Relaxed structures from a DFT study of an adatom of B on free-standing monolayer 2H-MoS2

They can include metastable forms and reference structures, such as a clean host or a free molecule. Learned potentials proposed many of the starting structures, and made any amorphous part.

A slab (BMo36S72, charge -1, net moment 2 μB), relaxed in HSE06:
109
Lattice="18.902 0 0 -9.451 16.3696 0 0 0 19" pbc="T T F"
S 0 1.988 7.796
S -7.732 15.375 7.799
S 7.732 15.375 7.799
S 3.166 1.827 7.949
S 15.736 1.827 7.948
S 9.451 12.713 7.949
S 6.31 1.816 7.967
S 9.451 1.815 7.976
S 12.592 1.816 7.967
S 7.877 4.547 7.975
S 11.026 4.547 7.975
S -1.585 4.572 7.952
S 1.585 4.572 7.952
S 4.728 4.556 7.967
S 14.174 4.556 7.967
S -3.149 7.283 7.977
S 0 7.285 7.976
S 3.149 7.283 7.977
S 6.297 7.277 7.976
S 9.451 7.274 7.976
S 12.605 7.277 7.977
S -4.718 10 7.977
S -1.573 10.005 7.982
S 1.573 10.005 7.982
S 4.718 10 7.977
S 7.869 9.996 7.967
S 11.033 9.996 7.968
S -6.284 12.711 7.953
S -3.142 12.727 7.976
S 0 12.729 7.981
S 3.143 12.727 7.976
S 6.285 12.711 7.953
S -4.7 15.456 7.952
S -1.569 15.455 7.977
S 1.569 15.455 7.977
S 4.7 15.456 7.952
Mo 0 0.003 8.964
Mo 3.161 0.003 9.472
Mo 15.741 0.003 9.472
Mo 1.584 2.736 9.471
Mo 4.731 2.731 9.505
Mo 7.877 2.727 9.521
Mo 11.025 2.727 9.521
Mo 14.171 2.731 9.505
Mo 17.318 2.736 9.471
Mo -3.149 5.461 9.517
Mo 0 5.457 9.51
Mo 3.15 5.461 9.517
Mo 6.3 5.458 9.521
Mo 9.451 5.456 9.522
Mo 12.602 5.458 9.521
Mo -4.724 8.186 9.527
Mo -1.574 8.187 9.528
Mo 1.574 8.187 9.527
Mo 4.724 8.186 9.527
Mo 7.874 8.184 9.521
Mo 11.028 8.184 9.521
Mo -6.296 10.911 9.517
Mo -3.148 10.913 9.528
Mo 0 10.913 9.531
Mo 3.148 10.913 9.527
Mo 6.296 10.911 9.517
Mo 9.451 10.906 9.505
Mo -4.725 13.641 9.51
Mo -1.574 13.639 9.527
Mo 1.574 13.639 9.527
Mo 4.725 13.641 9.51
Mo 7.874 13.629 9.473
Mo 11.028 13.629 9.473
Mo -3.147 16.366 9.516
Mo 0 16.367 9.526
Mo 3.147 16.366 9.517
S 3.145 1.816 11.026
S 15.757 1.815 11.026
S -1.571 4.529 11.047
S 1.571 4.529 11.047
S -6.313 12.744 11.048
S 6.313 12.744 11.048
S 9.451 12.737 11.027
S -4.743 15.465 11.048
S 4.743 15.465 11.047
B 0 -0.001 11.072
S 6.295 1.818 11.062
S 9.451 1.819 11.07
S 12.607 1.818 11.062
S 4.723 4.542 11.062
S 7.874 4.546 11.068
S 11.028 4.546 11.068
S 14.18 4.542 11.062
S -3.148 7.272 11.072
S 0 7.266 11.07
S 3.148 7.272 11.072
S 6.301 7.275 11.071
S 9.451 7.276 11.068
S 12.601 7.275 11.071
S -4.727 10.007 11.073
S -1.576 10.003 11.078
S 1.576 10.003 11.078
S 4.727 10.007 11.073
S 7.879 10.008 11.063
S 11.024 10.008 11.063
S -3.158 12.736 11.07
S 0 12.732 11.077
S 3.158 12.736 11.07
S -1.579 15.46 11.072
S 1.579 15.46 11.072
S 0 1.848 11.199
S -7.849 15.444 11.203
S 7.849 15.444 11.204

A slab (BMo36S72, charge -1), relaxed in HSE06:
109
Lattice="18.902 0 0 -9.451 16.3696 0 0 0 19" pbc="T T F"
S -0.099 2.05 7.698
S -7.725 15.258 7.698
S 3.111 1.796 7.836
S 1.56 4.636 7.828
S -4.656 15.403 7.828
S 6.296 1.802 7.854
S 9.451 1.812 7.886
S 12.592 1.82 7.91
S 15.707 1.815 7.922
S 7.869 4.543 7.882
S 11.02 4.546 7.905
S -1.62 4.592 7.896
S 4.708 4.551 7.854
S 14.162 4.558 7.918
S -3.161 7.288 7.92
S -0.013 7.308 7.894
S 3.149 7.31 7.88
S 6.294 7.278 7.886
S 9.447 7.27 7.905
S 12.598 7.273 7.92
S -4.72 9.989 7.92
S -1.569 10.007 7.908
S 1.584 10.022 7.898
S 4.736 10.025 7.898
S 7.872 9.995 7.91
S 11.028 9.985 7.918
S -6.284 12.671 7.896
S -3.128 12.704 7.894
S 0.02 12.73 7.898
S 3.179 12.748 7.911
S 9.425 12.694 7.922
S 6.339 12.76 7.925
S -1.546 15.441 7.88
S 1.599 15.459 7.898
S 4.77 15.479 7.926
S 7.996 15.528 8.015
Mo 0.451 0.26 9.024
Mo 1.492 2.822 9.34
Mo -6.261 16.25 9.34
Mo 4.702 2.714 9.373
Mo 7.857 2.715 9.418
Mo 11.009 2.725 9.448
Mo 17.263 2.767 9.431
Mo 6.28 5.447 9.418
Mo 9.436 5.448 9.443
Mo -0.006 5.486 9.429
Mo 3.139 5.477 9.408
Mo 1.575 8.202 9.44
Mo 4.725 8.195 9.435
Mo 7.864 8.171 9.448
Mo 3.161 10.923 9.449
Mo -4.702 13.621 9.428
Mo -1.56 13.632 9.44
Mo 1.589 13.645 9.449
Mo 11.028 13.566 9.431
Mo -3.138 16.349 9.408
Mo 0.009 16.364 9.435
Mo 12.609 0 9.458
Mo 15.751 0.035 9.499
Mo 14.149 2.742 9.466
Mo 12.587 5.457 9.464
Mo 15.737 5.476 9.467
Mo -1.576 8.198 9.459
Mo 11.019 8.172 9.464
Mo 14.173 8.183 9.472
Mo -3.139 10.906 9.459
Mo 0.011 10.919 9.451
Mo 6.305 10.919 9.458
Mo 9.449 10.882 9.466
Mo 12.611 10.891 9.467
Mo 7.906 13.622 9.499
Mo 4.75 13.655 9.467
S 3.087 1.782 10.842
S 6.257 1.81 10.943
S 4.696 4.514 10.942
B 9.3 16.281 10.949
S -0.039 1.812 11.036
S 9.423 1.813 10.981
S 12.575 1.821 11.006
S 15.725 1.849 11.009
S 7.845 4.529 10.971
S 11.001 4.54 10.999
S -1.574 4.568 10.996
S 1.569 4.56 10.959
S 14.16 4.558 11.016
S -3.147 7.287 11.017
S 0.007 7.286 10.993
S 3.151 7.277 10.975
S 6.281 7.254 10.981
S 9.432 7.257 10.999
S 12.591 7.269 11.016
S -4.714 10.001 11.017
S -1.561 10.012 11.007
S 1.586 10.011 10.996
S 4.727 10.003 10.995
S 7.864 9.979 11.006
S 11.027 9.983 11.016
S -6.282 12.722 10.996
S -3.138 12.733 10.993
S 0.012 12.737 10.996
S 3.163 12.739 11
S 6.308 12.72 11.021
S 9.464 12.692 11.009
S -7.9 15.429 11.037
S -4.717 15.448 10.959
S -1.573 15.459 10.975
S 1.576 15.462 10.995
S 4.719 15.472 11.02
S 7.758 15.391 11.302

A slab (BMo36S72, charge -1, net moment 2 μB), relaxed in HSE06:
109
Lattice="18.902 0 0 -9.451 16.3696 0 0 0 19" pbc="T T F"
S 3.178 1.811 7.454
S 6.315 1.814 7.497
S 9.456 1.813 7.514
S 12.602 1.811 7.52
S 15.748 1.838 7.511
S -0.008 1.891 7.474
S -1.582 4.555 7.539
S 1.576 4.601 7.479
S 4.727 4.562 7.509
S 7.878 4.554 7.519
S 11.027 4.554 7.524
S 14.175 4.562 7.525
S -3.151 7.284 7.543
S -0.003 7.289 7.54
S 3.153 7.298 7.535
S 6.302 7.291 7.543
S 9.447 7.288 7.545
S 12.598 7.288 7.542
S -4.729 10.006 7.548
S -1.572 10.006 7.545
S -6.315 12.719 7.549
S -3.145 12.721 7.531
S 0.011 12.726 7.542
S -7.849 15.402 7.482
S -4.704 15.437 7.497
S -1.562 15.448 7.516
S 1.583 15.445 7.531
S 1.583 10.012 7.554
S 4.733 10.02 7.571
S 7.874 10.019 7.579
S 11.012 10.018 7.567
S 3.173 12.733 7.574
S 9.392 12.756 7.639
S 4.735 15.43 7.551
S 7.873 15.418 7.621
S 6.339 12.758 7.653
Mo 0.04 0.079 8.97
Mo 4.73 2.724 9.031
Mo 1.604 2.761 8.961
Mo -6.286 16.362 9.021
Mo -3.143 16.366 9.05
Mo 15.755 0.06 9.068
Mo 7.877 2.726 9.056
Mo 11.024 2.728 9.063
Mo 14.167 2.741 9.064
Mo 17.318 2.728 9.083
Mo -3.154 5.462 9.084
Mo -0.003 5.461 9.075
Mo 3.147 5.465 9.059
Mo 6.299 5.455 9.068
Mo 9.45 5.455 9.075
Mo 12.599 5.461 9.078
Mo -4.725 8.188 9.092
Mo -1.575 8.19 9.092
Mo 1.575 8.188 9.092
Mo 4.722 8.183 9.098
Mo 7.874 8.182 9.104
Mo 11.025 8.185 9.098
Mo -6.297 10.912 9.104
Mo -3.148 10.913 9.09
Mo 0 10.914 9.096
Mo 3.147 10.914 9.116
Mo 6.297 10.9 9.142
Mo 9.448 10.906 9.139
Mo -4.718 13.639 9.072
Mo -1.571 13.639 9.077
Mo 1.575 13.641 9.096
Mo 11.027 13.632 9.111
Mo 0.004 16.367 9.067
Mo 3.15 16.367 9.074
Mo 4.724 13.637 9.15
Mo 7.864 13.647 9.278
S 3.126 1.818 10.555
S 6.292 1.817 10.592
S 9.447 1.82 10.608
S 12.595 1.823 10.611
S 15.72 1.839 10.641
S -1.57 4.547 10.623
S 1.568 4.508 10.592
S 4.717 4.529 10.595
S 7.871 4.536 10.612
S 11.024 4.54 10.618
S 14.171 4.547 10.625
S -3.15 7.275 10.637
S 0 7.269 10.634
S 3.144 7.258 10.633
S 6.295 7.255 10.637
S 9.452 7.26 10.639
S 12.603 7.269 10.636
S -4.717 10.003 10.644
S -1.576 10.006 10.642
S -6.279 12.74 10.643
S -3.147 12.74 10.628
S -0.008 12.737 10.638
S -7.879 15.506 10.561
S -4.727 15.474 10.596
S -1.578 15.467 10.612
S 1.575 15.471 10.628
S 4.74 15.5 10.637
B 17.596 0.052 10.661
S 1.565 9.998 10.65
S 4.707 9.98 10.666
S 7.877 9.977 10.68
S 11.042 9.99 10.66
S 3.126 12.732 10.67
S 6.243 12.673 10.719
S 9.507 12.698 10.707
S -0.252 1.602 10.832
S 7.803 14.966 11.546

A slab (BMo36S72, charge -2, net moment 1 μB), relaxed in r2SCAN+rVV10:
109
Lattice="19.0338 0 0 -9.5169 16.4837 0 0 0 19" pbc="T T F"
S 0.094 2.105 7.696
S 7.741 15.349 7.696
S 9.516 1.822 7.938
S 12.693 1.814 7.902
S 15.901 1.808 7.879
S 1.63 4.643 7.927
S 11.109 4.575 7.933
S 14.292 4.584 7.902
S -1.576 4.686 7.862
S 12.696 7.331 7.939
S -3.172 7.366 7.93
S 0.01 7.369 7.939
S -4.764 10.093 7.95
S -1.595 10.094 7.95
S 6.31 12.75 7.927
S -0.023 12.817 7.95
S 3.14 12.79 7.939
S 1.552 15.547 7.93
S 4.67 15.505 7.862
S -1.606 15.563 7.95
S 3.215 1.826 7.956
S 6.355 1.828 7.958
S 4.771 4.591 7.963
S 7.934 4.578 7.955
S 3.18 7.344 7.967
S 6.345 7.326 7.969
S 9.519 7.323 7.955
S 1.576 10.079 7.957
S 4.746 10.057 7.967
S 7.926 10.056 7.964
S 11.11 10.066 7.958
S -6.369 12.84 7.969
S -3.196 12.834 7.963
S 9.543 12.786 7.957
S -4.787 15.578 7.969
S -8.025 15.622 8.062
Mo 18.578 0.263 8.958
Mo 14.303 2.731 9.427
Mo -1.504 2.858 9.371
Mo 6.29 16.357 9.371
Mo 3.187 0.031 9.543
Mo 7.945 2.744 9.505
Mo 11.121 2.734 9.475
Mo 1.646 2.798 9.458
Mo 4.781 2.759 9.514
Mo -3.158 5.52 9.462
Mo 0.002 5.532 9.474
Mo 3.18 5.517 9.518
Mo 6.355 5.496 9.519
Mo 9.529 5.487 9.501
Mo 12.71 5.485 9.475
Mo 4.759 8.241 9.529
Mo 7.934 8.231 9.519
Mo 11.113 8.23 9.506
Mo -4.756 8.254 9.496
Mo -1.586 8.262 9.498
Mo 1.584 8.259 9.516
Mo -6.341 10.993 9.516
Mo -3.181 10.997 9.511
Mo -0.012 10.995 9.511
Mo 3.156 10.982 9.516
Mo 6.328 10.97 9.518
Mo 9.517 10.963 9.515
Mo -4.778 13.747 9.524
Mo -1.598 13.739 9.511
Mo 1.568 13.726 9.498
Mo 4.727 13.716 9.474
Mo 7.916 13.659 9.458
Mo 11.083 13.707 9.543
Mo -3.175 16.478 9.515
Mo -0.01 16.475 9.496
Mo 3.157 16.458 9.462
S 15.923 1.796 10.904
S 9.543 1.826 11.046
S 12.736 1.82 11.004
S 14.308 4.544 11.004
S -1.575 4.586 11.014
S 1.576 4.596 11.046
S 11.133 4.561 11.035
S -3.171 7.327 11.041
S 12.707 7.305 11.046
S 6.324 12.82 11.047
S 1.586 15.566 11.041
S 4.757 15.554 11.014
B -9.409 16.421 10.951
S 0.032 1.815 11.071
S 6.364 1.832 11.066
S 3.185 1.863 11.057
S 4.768 4.587 11.073
S 7.951 4.572 11.063
S -0.008 7.335 11.055
S 3.165 7.336 11.08
S 6.352 7.321 11.079
S 9.532 7.311 11.063
S -4.759 10.072 11.065
S -1.596 10.08 11.065
S 1.571 10.082 11.074
S 4.746 10.074 11.08
S 7.928 10.06 11.074
S 11.112 10.056 11.067
S -6.351 12.811 11.084
S -3.183 12.827 11.069
S -0.011 12.825 11.065
S 3.16 12.822 11.055
S 9.496 12.794 11.057
S 7.961 15.548 11.07
S -4.753 15.578 11.083
S -1.585 15.568 11.065
S -7.848 15.52 11.304

A slab (BMo36S72, charge -2, net moment 3 μB), relaxed in r2SCAN+rVV10:
109
Lattice="19.0338 0 0 -9.5169 16.4837 0 0 0 19" pbc="T T F"
S 0 1.957 7.789
S -7.825 15.506 7.79
S 7.822 15.505 7.789
S 3.179 1.836 7.921
S 6.349 1.829 7.93
S 9.517 1.829 7.939
S 12.684 1.829 7.931
S 15.855 1.835 7.922
S -1.594 4.591 7.921
S 1.594 4.592 7.92
S 4.758 4.585 7.93
S 7.929 4.578 7.938
S 11.104 4.578 7.938
S 14.275 4.585 7.931
S -3.17 7.329 7.94
S 0 7.331 7.939
S 3.17 7.33 7.94
S 6.342 7.328 7.939
S 9.516 7.328 7.938
S 12.691 7.327 7.939
S -4.755 10.074 7.939
S -1.586 10.074 7.943
S 1.586 10.074 7.943
S 4.754 10.074 7.94
S 7.925 10.071 7.931
S 11.108 10.07 7.93
S -6.339 12.808 7.92
S -3.169 12.819 7.938
S 0 12.82 7.943
S 3.168 12.818 7.939
S 6.337 12.807 7.92
S 9.516 12.813 7.921
S -4.744 15.569 7.919
S -1.585 15.565 7.939
S 1.584 15.565 7.94
S 4.744 15.569 7.921
Mo -0.003 0.002 9.027
Mo 6.344 0 9.487
Mo 12.689 -0.001 9.488
Mo -1.58 2.747 9.454
Mo 1.58 2.747 9.453
Mo 7.929 2.745 9.489
Mo 11.105 2.745 9.489
Mo 4.763 2.75 9.477
Mo 14.27 2.751 9.478
Mo -3.172 5.495 9.487
Mo 0 5.489 9.482
Mo 3.171 5.495 9.487
Mo 6.341 5.494 9.489
Mo 9.517 5.495 9.489
Mo 12.692 5.494 9.489
Mo -4.756 8.244 9.494
Mo -1.586 8.242 9.494
Mo 1.586 8.242 9.495
Mo 4.755 8.244 9.494
Mo 7.929 8.245 9.489
Mo 11.104 8.245 9.489
Mo -6.345 10.99 9.487
Mo -3.173 10.99 9.494
Mo 0 10.989 9.497
Mo 3.172 10.99 9.495
Mo 6.344 10.99 9.487
Mo 9.517 10.983 9.477
Mo -7.93 13.741 9.453
Mo -4.764 13.74 9.481
Mo -1.587 13.737 9.494
Mo 1.586 13.736 9.494
Mo 4.763 13.739 9.482
Mo 7.928 13.741 9.453
Mo -6.348 16.48 9.453
Mo 0 16.481 9.494
Mo 6.348 16.478 9.454
S 3.167 1.829 11.011
S 6.339 1.831 11.039
S 9.516 1.833 11.044
S 12.694 1.832 11.04
S 15.866 1.829 11.012
S -1.582 4.562 11.029
S 1.582 4.562 11.029
S 4.755 4.574 11.039
S 7.928 4.577 11.041
S 11.105 4.578 11.041
S 14.278 4.575 11.04
S -3.17 7.322 11.046
S 0 7.317 11.044
S 3.169 7.322 11.046
S 6.345 7.326 11.044
S 9.517 7.329 11.041
S 12.688 7.326 11.044
S -4.761 10.079 11.046
S -1.588 10.073 11.049
S 1.587 10.073 11.049
S 4.761 10.078 11.046
S 7.933 10.078 11.039
S 11.1 10.078 11.039
S -6.358 12.834 11.028
S -3.181 12.826 11.043
S -0.001 12.823 11.049
S 3.18 12.825 11.044
S 6.357 12.833 11.029
S 9.517 12.826 11.011
S -4.777 15.573 11.028
S -1.592 15.568 11.046
S 1.591 15.568 11.046
S 4.775 15.573 11.029
B -0.002 0 11.161
S 0 1.852 11.21
S -7.913 15.558 11.21
S 7.913 15.557 11.211

A slab (BMo36S72, charge -2, net moment 1 μB), relaxed in HSE06:
109
Lattice="18.902 0 0 -9.451 16.3696 0 0 0 19" pbc="T T F"
S 0 1.978 7.792
S -7.738 15.38 7.793
S 7.741 15.38 7.794
S 3.162 1.824 7.949
S 15.741 1.824 7.949
S -1.584 4.566 7.95
S 1.586 4.566 7.949
S -6.288 12.713 7.95
S 9.451 12.718 7.95
S -4.703 15.458 7.95
S 4.705 15.458 7.95
S 6.31 1.816 7.963
S 9.451 1.816 7.973
S 12.594 1.816 7.963
S 7.876 4.546 7.973
S 11.028 4.546 7.973
S 4.728 4.554 7.963
S 14.175 4.555 7.963
S -3.148 7.28 7.975
S 0 7.282 7.972
S 3.149 7.279 7.975
S 6.299 7.276 7.973
S 9.451 7.276 7.973
S 12.604 7.276 7.974
S -4.72 10.002 7.975
S -1.574 10.003 7.979
S 1.575 10.003 7.979
S 4.721 10.002 7.974
S 7.87 9.997 7.963
S 11.033 9.997 7.963
S -3.143 12.727 7.972
S 0 12.73 7.979
S 3.145 12.727 7.972
S 6.29 12.713 7.95
S -1.571 15.455 7.974
S 1.573 15.455 7.974
Mo 0.002 0.002 8.975
Mo 6.302 -0.001 9.511
Mo 12.602 -0.001 9.511
Mo -1.574 2.731 9.469
Mo 1.574 2.731 9.468
Mo 4.732 2.731 9.5
Mo 7.875 2.725 9.515
Mo 11.028 2.725 9.515
Mo 14.171 2.731 9.5
Mo -3.15 5.456 9.512
Mo 0.001 5.452 9.505
Mo 3.151 5.456 9.511
Mo 6.299 5.456 9.515
Mo 9.452 5.456 9.516
Mo 12.604 5.456 9.515
Mo -4.723 8.185 9.521
Mo -1.574 8.184 9.521
Mo 1.575 8.184 9.521
Mo 4.724 8.185 9.521
Mo 7.875 8.186 9.515
Mo 11.028 8.186 9.515
Mo -6.3 10.912 9.512
Mo -3.149 10.913 9.521
Mo 0.001 10.912 9.525
Mo 3.151 10.913 9.521
Mo 6.301 10.912 9.511
Mo 9.451 10.905 9.5
Mo -7.872 13.64 9.469
Mo -4.728 13.642 9.505
Mo -1.575 13.64 9.521
Mo 1.577 13.64 9.521
Mo 4.729 13.643 9.505
Mo 7.873 13.64 9.47
Mo -6.298 16.366 9.469
Mo 0.001 16.366 9.52
Mo 6.299 16.366 9.47
S 3.143 1.813 11.018
S 15.76 1.814 11.018
S -1.571 4.526 11.041
S 1.572 4.526 11.041
S -6.316 12.744 11.041
S 6.317 12.744 11.041
S 9.451 12.74 11.019
S -4.744 15.466 11.04
S 4.745 15.466 11.041
S 6.295 1.818 11.056
S 9.451 1.82 11.062
S 12.608 1.818 11.055
S 4.723 4.541 11.055
S 7.874 4.544 11.059
S 11.03 4.545 11.059
S 14.18 4.541 11.056
S -3.147 7.269 11.064
S 0 7.265 11.062
S 3.148 7.268 11.063
S 6.303 7.274 11.062
S 9.451 7.278 11.059
S 12.601 7.273 11.062
S -4.729 10.008 11.063
S -1.577 10.001 11.068
S 1.578 10.002 11.067
S 4.73 10.008 11.063
S 7.879 10.007 11.056
S 11.024 10.008 11.056
S -3.158 12.736 11.062
S 0 12.734 11.067
S 3.16 12.736 11.062
S -1.581 15.46 11.063
S 1.583 15.46 11.063
B -9.451 16.367 11.086
S 0 1.846 11.204
S -7.85 15.444 11.206
S 7.85 15.443 11.208

A slab (BMo36S72, net moment 1 μB), relaxed in r2SCAN+rVV10:
109
Lattice="19.0338 0 0 -9.5169 16.4837 0 0 0 19" pbc="T T F"
S 0.001 1.847 7.329
S 15.862 1.847 7.329
S -1.586 4.592 7.349
S 3.173 1.826 7.361
S 6.345 1.828 7.364
S 9.517 1.828 7.364
S 12.69 1.826 7.361
S 1.59 4.584 7.355
S 4.76 4.579 7.363
S 7.931 4.578 7.366
S 11.102 4.579 7.363
S 14.273 4.584 7.355
S -3.174 7.336 7.361
S 0.003 7.336 7.361
S 3.177 7.332 7.369
S 6.348 7.33 7.378
S 9.514 7.33 7.378
S 12.686 7.332 7.369
S -4.765 10.082 7.378
S -1.585 10.081 7.37
S 1.594 10.082 7.378
S 4.769 10.085 7.397
S 7.931 10.085 7.407
S 11.094 10.085 7.397
S -6.359 12.824 7.396
S -3.175 12.823 7.374
S 0.004 12.823 7.375
S 3.188 12.823 7.397
S -7.925 15.543 7.372
S 4.754 15.543 7.372
S 7.931 15.514 7.427
S -4.758 15.563 7.371
S -1.585 15.567 7.369
S 1.587 15.563 7.371
S 6.394 12.851 7.487
S 9.469 12.85 7.487
Mo 0.003 0.034 8.889
Mo 3.172 -0.001 8.922
Mo 6.345 0 8.925
Mo 9.518 0 8.925
Mo 12.691 0 8.922
Mo 15.86 0.034 8.888
Mo 1.582 2.75 8.907
Mo 4.757 2.746 8.917
Mo 7.931 2.745 8.92
Mo 11.105 2.746 8.917
Mo 14.281 2.75 8.907
Mo -1.586 2.752 8.895
Mo -3.172 5.499 8.909
Mo 0.001 5.499 8.91
Mo 3.171 5.494 8.918
Mo 6.345 5.491 8.924
Mo 9.518 5.491 8.924
Mo 12.691 5.494 8.918
Mo -4.758 8.244 8.925
Mo -1.586 8.245 8.919
Mo 1.587 8.244 8.925
Mo 4.758 8.237 8.936
Mo 7.931 8.236 8.945
Mo 11.105 8.237 8.935
Mo -6.341 10.99 8.947
Mo -3.171 10.991 8.929
Mo 0 10.991 8.93
Mo 3.17 10.99 8.947
Mo -4.756 13.738 8.936
Mo -1.585 13.738 8.928
Mo 1.585 13.738 8.936
Mo 6.345 10.973 8.976
Mo 9.519 10.972 8.976
Mo -7.923 13.739 8.976
Mo 4.752 13.74 8.976
Mo 7.932 13.761 9.132
B 7.932 15.857 10.304
S -0.015 1.833 10.466
S 3.166 1.837 10.469
S 6.343 1.833 10.476
S 9.52 1.833 10.476
S 12.696 1.837 10.47
S 15.878 1.833 10.466
S -1.586 4.578 10.459
S 1.58 4.576 10.468
S 4.754 4.574 10.475
S 7.931 4.573 10.478
S 11.108 4.574 10.475
S 14.282 4.576 10.467
S -3.169 7.323 10.474
S -0.002 7.323 10.474
S 3.166 7.317 10.482
S 6.341 7.311 10.49
S 9.522 7.311 10.49
S 12.697 7.317 10.481
S 7.932 10.044 10.528
S -4.749 10.068 10.49
S -1.586 10.071 10.482
S 1.578 10.068 10.49
S 4.74 10.05 10.508
S 11.123 10.05 10.508
S -6.321 12.821 10.51
S -3.166 12.822 10.487
S -0.005 12.822 10.487
S 3.15 12.821 10.511
S -7.95 15.601 10.484
S -4.76 15.576 10.484
S -1.585 15.571 10.482
S 1.589 15.576 10.485
S 4.779 15.601 10.484
S 6.265 12.761 10.559
S 9.598 12.76 10.558
S 7.933 14.877 11.671

A slab (BMo36S72, net moment 1 μB), relaxed in HSE06:
109
Lattice="18.902 0 0 -9.451 16.3696 0 0 0 19" pbc="T T F"
S 0.001 1.834 7.344
S 15.752 1.834 7.344
S 3.151 1.813 7.374
S 6.301 1.815 7.376
S 9.451 1.815 7.376
S 12.602 1.813 7.374
S 4.727 4.548 7.374
S 7.876 4.547 7.377
S 11.025 4.548 7.374
S -1.575 4.561 7.36
S 1.579 4.552 7.367
S 14.174 4.552 7.367
S -3.152 7.286 7.372
S 0.003 7.286 7.372
S 3.154 7.281 7.38
S 6.304 7.28 7.39
S 9.449 7.28 7.39
S 12.598 7.281 7.38
S -4.732 10.013 7.389
S -1.575 10.012 7.381
S 1.583 10.013 7.389
S 4.736 10.015 7.409
S 7.876 10.015 7.419
S 11.017 10.015 7.409
S -6.315 12.736 7.409
S -3.153 12.735 7.386
S 0.004 12.735 7.386
S 3.166 12.736 7.409
S -7.872 15.435 7.388
S 4.723 15.435 7.388
S 7.877 15.402 7.448
S -4.726 15.455 7.384
S -1.575 15.459 7.382
S 1.576 15.455 7.384
S 6.351 12.762 7.502
S 9.402 12.762 7.502
Mo 0.002 0.036 8.898
Mo 3.15 0 8.928
Mo 6.301 0 8.929
Mo 9.452 0 8.929
Mo 12.603 0 8.928
Mo 15.751 0.036 8.897
Mo -1.575 2.735 8.9
Mo 1.571 2.732 8.912
Mo 4.725 2.728 8.921
Mo 7.876 2.727 8.924
Mo 11.028 2.728 8.921
Mo 14.182 2.732 8.912
Mo -3.151 5.462 8.913
Mo 0.001 5.462 8.913
Mo 3.15 5.456 8.921
Mo 6.301 5.453 8.927
Mo 9.452 5.453 8.927
Mo 12.603 5.456 8.921
Mo -4.725 8.187 8.928
Mo -1.575 8.189 8.922
Mo 1.576 8.187 8.928
Mo 4.724 8.18 8.939
Mo 7.876 8.179 8.948
Mo 11.029 8.18 8.939
Mo -3.149 10.916 8.933
Mo 0 10.916 8.933
Mo -4.723 13.643 8.941
Mo -1.575 13.643 8.932
Mo 1.574 13.643 8.941
Mo -6.298 10.914 8.951
Mo 3.149 10.914 8.951
Mo 6.3 10.896 8.981
Mo 9.453 10.896 8.981
Mo -7.867 13.643 8.983
Mo 4.718 13.643 8.983
Mo 7.876 13.66 9.14
B 7.875 15.753 10.316
S -0.015 1.826 10.464
S 3.145 1.825 10.466
S 6.299 1.821 10.471
S 9.454 1.821 10.471
S 12.608 1.825 10.466
S 15.767 1.826 10.464
S -1.575 4.549 10.454
S 1.57 4.546 10.463
S 4.722 4.543 10.47
S 7.876 4.541 10.473
S 11.031 4.543 10.47
S 14.183 4.546 10.463
S -3.147 7.273 10.468
S -0.002 7.273 10.468
S 3.144 7.266 10.476
S 6.297 7.26 10.485
S 9.456 7.26 10.485
S 12.609 7.266 10.476
S -4.716 9.999 10.485
S -1.575 10.001 10.477
S 1.567 9.999 10.485
S 4.707 9.979 10.504
S 7.876 9.972 10.524
S 11.046 9.979 10.504
S -6.275 12.731 10.507
S -3.144 12.733 10.483
S -0.005 12.733 10.483
S 3.126 12.731 10.507
S -7.894 15.494 10.483
S -4.726 15.468 10.481
S -1.575 15.464 10.477
S 1.577 15.469 10.481
S 4.744 15.495 10.483
S 6.216 12.669 10.556
S 9.537 12.668 10.556
S 7.878 14.749 11.656
